Relaxed structures: Cmc21 Rb2Se3(110) on R-3m AgScO2(01-12)

2 cells of Rb2Se3(110) on 5 of AgScO2(01-12), with [1-10] along [01-1-1]; the film is strained by +1.5% and −3.1% in the plane and +0.9% along its normal. The learned potential PET-MAD placed the film on the substrate, for up to three pairs of terminations. DFT then relaxed up to 6 Å on each side of the interface, with the rest of the substrate held and the rest of the film rigid, and the same atoms of each slab alone.

The interface (35 Ag, 70 O, 32 Rb, 35 Sc and 48 Se atoms), relaxed in r2SCAN+rVV10:
220
Lattice="0 6.4604 0 -15.9969 0 0 0 0 57.6" pbc="T T F"
O -12.799 3.623 7.048
O -9.599 3.623 7.048
O -6.4 3.623 7.048
O -3.2 3.623 7.048
O -0.001 3.623 7.048
Ag -12.798 1.649 7.627
Ag -9.599 1.649 7.627
Ag -6.4 1.649 7.627
Ag -3.2 1.649 7.627
Ag -0.001 1.649 7.627
Sc -14.396 4.682 7.637
Sc -11.197 4.682 7.637
Sc -7.997 4.682 7.637
Sc -4.798 4.682 7.637
Sc -1.598 4.682 7.637
O -12.797 6.079 8.073
O -9.598 6.079 8.073
O -6.399 6.079 8.073
O -3.199 6.079 8.073
O 0 6.079 8.073
O -14.397 4.469 9.651
O -11.197 4.469 9.651
O -7.998 4.469 9.651
O -4.799 4.469 9.651
O -1.599 4.469 9.651
Ag -14.396 2.486 10.233
Ag -11.197 2.486 10.233
Ag -7.997 2.486 10.233
Ag -4.798 2.486 10.233
Ag -1.599 2.486 10.233
Sc -12.798 5.757 10.157
Sc -9.598 5.757 10.157
Sc -6.399 5.757 10.157
Sc -3.2 5.757 10.157
Sc 0 5.757 10.157
O -14.396 0.5 10.768
O -11.197 0.5 10.768
O -7.997 0.5 10.768
O -4.798 0.5 10.768
O -1.599 0.5 10.768
O -12.797 5.272 12.227
O -9.598 5.272 12.227
O -6.399 5.272 12.227
O -3.199 5.272 12.227
O 0 5.272 12.227
Sc -14.397 0.061 12.818
Sc -11.198 0.061 12.818
Sc -7.999 0.061 12.818
Sc -4.799 0.061 12.818
Sc -1.6 0.061 12.818
Ag -12.797 3.292 12.818
Ag -9.598 3.292 12.818
Ag -6.399 3.292 12.818
Ag -3.199 3.292 12.818
Ag 0 3.292 12.818
O -12.797 1.311 13.409
O -9.598 1.311 13.409
O -6.399 1.311 13.409
O -3.199 1.311 13.409
O 0 1.311 13.409
O -14.397 6.064 14.882
O -11.198 6.064 14.882
O -7.999 6.064 14.882
O -4.799 6.064 14.882
O -1.6 6.064 14.882
Sc -12.797 0.854 15.473
Sc -9.598 0.854 15.473
Sc -6.399 0.854 15.473
Sc -3.199 0.854 15.473
Sc 0 0.854 15.473
Ag -14.397 4.084 15.473
Ag -11.198 4.084 15.473
Ag -7.999 4.084 15.473
Ag -4.799 4.084 15.473
Ag -1.6 4.084 15.473
O -14.397 2.103 16.064
O -11.198 2.103 16.064
O -7.999 2.103 16.064
O -4.799 2.103 16.064
O -1.6 2.103 16.064
O -12.797 0.396 17.537
O -9.598 0.396 17.537
O -6.399 0.396 17.537
O -3.199 0.396 17.537
O 0 0.396 17.537
Sc -14.397 1.646 18.128
Sc -11.198 1.646 18.128
Sc -7.999 1.646 18.128
Sc -4.799 1.646 18.128
Sc -1.6 1.646 18.128
Ag -12.797 4.876 18.128
Ag -9.598 4.876 18.128
Ag -6.399 4.876 18.128
Ag -3.199 4.876 18.128
Ag 0 4.876 18.128
O -12.797 2.896 18.719
O -9.598 2.896 18.719
O -6.399 2.896 18.719
O -3.199 2.896 18.719
O 0 2.896 18.719
O -14.402 1.2 20.18
O -11.194 1.198 20.178
O -8.004 1.182 20.179
O -4.794 1.197 20.181
O -1.595 1.191 20.189
Ag -7.98 5.649 20.744
Ag -14.396 5.682 20.738
Ag -11.21 5.673 20.719
Ag -4.814 5.673 20.716
Sc -12.799 2.383 20.79
Sc -9.583 2.447 20.768
Sc -6.412 2.389 20.806
Sc -3.189 2.419 20.789
Sc -0.004 2.427 20.796
Ag -1.588 5.659 20.752
O -14.372 3.708 21.326
O -11.226 3.692 21.302
O -4.811 3.695 21.3
O -1.597 3.676 21.349
O -7.979 3.672 21.362
O -15.934 2.065 22.846
O -9.631 2.052 22.79
O -12.808 2.032 22.885
O -6.378 2.023 22.882
O -3.229 2.051 22.862
Ag -9.571 0.048 23.183
Ag -3.241 0.021 23.221
Ag -15.971 0.05 23.343
Sc -11.183 3.392 23.302
Sc -14.393 3.474 23.333
Sc -4.813 3.454 23.297
Sc -8.01 3.36 23.445
Sc -1.578 3.354 23.418
Ag -12.807 6.453 23.354
Ag -6.406 6.458 23.374
O -9.614 4.568 23.796
O -3.197 4.528 23.894
O -0.01 4.535 23.914
O -12.745 4.478 24.044
O -6.41 4.475 23.973
Se -9.082 2.055 25.882
Se -1.43 2.08 26.008
Rb -10.596 5.409 26.238
Rb -2.436 5.414 26.347
Se -0.001 3.432 27.373
Se -7.95 3.547 27.391
Rb -12.41 2.375 27.902
Rb -4.437 2.414 27.987
Se -13.418 5.575 28.177
Se -5.369 5.616 28.169
Rb -8.297 0.697 29.207
Se -9.449 3.924 29.189
Rb -0.307 0.678 29.265
Se -1.365 3.905 29.252
Se -11.969 6.191 29.98
Se -3.95 6.196 30.002
Se -13.34 1.245 31.223
Se -5.341 1.245 31.223
Rb -14.612 4.448 31.345
Rb -6.614 4.448 31.345
Rb -10.614 3.136 32.32
Rb -2.616 3.136 32.32
Se -9.329 6.333 32.45
Se -1.331 6.333 32.45
Se -15.961 1.399 33.676
Se -7.962 1.399 33.676
Rb -12.324 0.363 34.393
Rb -4.326 0.363 34.393
Se -13.33 3.537 34.558
Se -5.332 3.537 34.558
Se -9.37 2.002 35.51
Se -1.371 2.002 35.51
Rb -8.326 5.183 35.658
Rb -0.328 5.183 35.658
Se -11.936 4.168 36.395
Se -3.938 4.168 36.395
Se -13.34 5.67 37.609
Se -5.341 5.67 37.609
Rb -14.612 2.413 37.731
Rb -6.614 2.413 37.731
Rb -10.614 1.101 38.706
Rb -2.616 1.101 38.706
Se -9.329 4.298 38.836
Se -1.331 4.298 38.836
Se -15.961 5.824 40.063
Se -7.962 5.824 40.063
Rb -12.324 4.788 40.78
Rb -4.326 4.788 40.78
Se -13.33 1.502 40.944
Se -5.332 1.502 40.944
Se -9.37 6.427 41.897
Se -1.371 6.427 41.897
Rb -8.326 3.148 42.044
Rb -0.328 3.148 42.044
Se -11.936 2.133 42.781
Se -3.938 2.133 42.781
Se -13.34 3.635 43.995
Se -5.341 3.635 43.995
Rb -14.612 0.378 44.117
Rb -6.614 0.378 44.117
Rb -10.614 5.526 45.092
Rb -2.616 5.526 45.092
Se -9.329 2.263 45.222
Se -1.331 2.263 45.222
Se -15.952 3.792 46.452
Se -7.954 3.792 46.452
Rb -12.304 2.787 47.217
Rb -4.305 2.787 47.217
Se -13.373 5.977 47.241
Se -5.374 5.977 47.241
Se -9.338 4.341 48.322
Se -1.34 4.341 48.322
Rb -8.377 1.072 48.404
Rb -0.379 1.072 48.404
Se -12.075 0.087 49.158
Se -4.077 0.087 49.158
Rb -14.475 4.546 50.376
Rb -6.477 4.546 50.376
Se -13.55 1.325 50.535
Se -5.551 1.325 50.535

The strained slab of Cmc21 Rb2Se3(110) alone (32 Rb and 48 Se atoms), relaxed in r2SCAN+rVV10:
80
Lattice="0 6.4604 0 -15.9969 0 0 0 0 38.4" pbc="T T F"
Se -9.504 2.192 6.928
Se -1.509 2.193 6.927
Rb -10.489 5.441 7.061
Rb -2.492 5.441 7.059
Se -8.071 3.489 8.291
Se -0.074 3.489 8.289
Rb -12.371 2.456 9.024
Rb -4.375 2.456 9.025
Se -13.344 5.65 9.119
Se -5.346 5.651 9.119
Rb -8.301 0.757 10.205
Rb -0.302 0.757 10.205
Se -9.394 4.024 10.194
Se -1.396 4.025 10.193
Se -11.935 6.22 10.969
Se -3.937 6.22 10.969
Se -13.33 1.264 12.203
Se -5.331 1.264 12.203
Rb -14.602 4.467 12.325
Rb -6.604 4.467 12.325
Rb -10.604 3.155 13.3
Rb -2.606 3.155 13.3
Se -9.319 6.352 13.431
Se -1.321 6.352 13.431
Se -15.951 1.418 14.657
Se -7.952 1.418 14.657
Rb -12.314 0.382 15.374
Rb -4.316 0.382 15.374
Se -13.32 3.556 15.538
Se -5.322 3.556 15.538
Se -9.36 2.02 16.491
Se -1.361 2.02 16.491
Rb -8.316 5.202 16.639
Rb -0.318 5.202 16.639
Se -11.926 4.187 17.375
Se -3.928 4.187 17.375
Se -13.33 5.689 18.589
Se -5.331 5.689 18.589
Rb -14.602 2.432 18.712
Rb -6.604 2.432 18.712
Rb -10.604 1.12 19.686
Rb -2.606 1.12 19.686
Se -9.319 4.317 19.817
Se -1.321 4.317 19.817
Se -15.951 5.843 21.043
Se -7.952 5.843 21.043
Rb -12.314 4.807 21.76
Rb -4.316 4.807 21.76
Se -13.32 1.521 21.924
Se -5.322 1.521 21.924
Se -9.36 6.446 22.877
Se -1.361 6.446 22.877
Rb -8.316 3.167 23.025
Rb -0.318 3.167 23.025
Se -11.926 2.152 23.761
Se -3.928 2.152 23.761
Se -13.33 3.654 24.975
Se -5.331 3.654 24.975
Rb -14.602 0.396 25.098
Rb -6.604 0.396 25.098
Rb -10.604 5.545 26.072
Rb -2.606 5.545 26.072
Se -9.319 2.281 26.203
Se -1.321 2.281 26.203
Se -15.942 3.811 27.432
Se -7.944 3.811 27.432
Rb -12.294 2.805 28.198
Rb -4.295 2.805 28.198
Se -13.363 5.996 28.221
Se -5.364 5.996 28.221
Se -9.328 4.36 29.302
Se -1.33 4.36 29.302
Rb -8.367 1.091 29.385
Rb -0.369 1.091 29.385
Se -12.065 0.106 30.139
Se -4.067 0.106 30.139
Rb -14.465 4.565 31.357
Rb -6.467 4.565 31.357
Se -13.54 1.344 31.516
Se -5.541 1.344 31.516
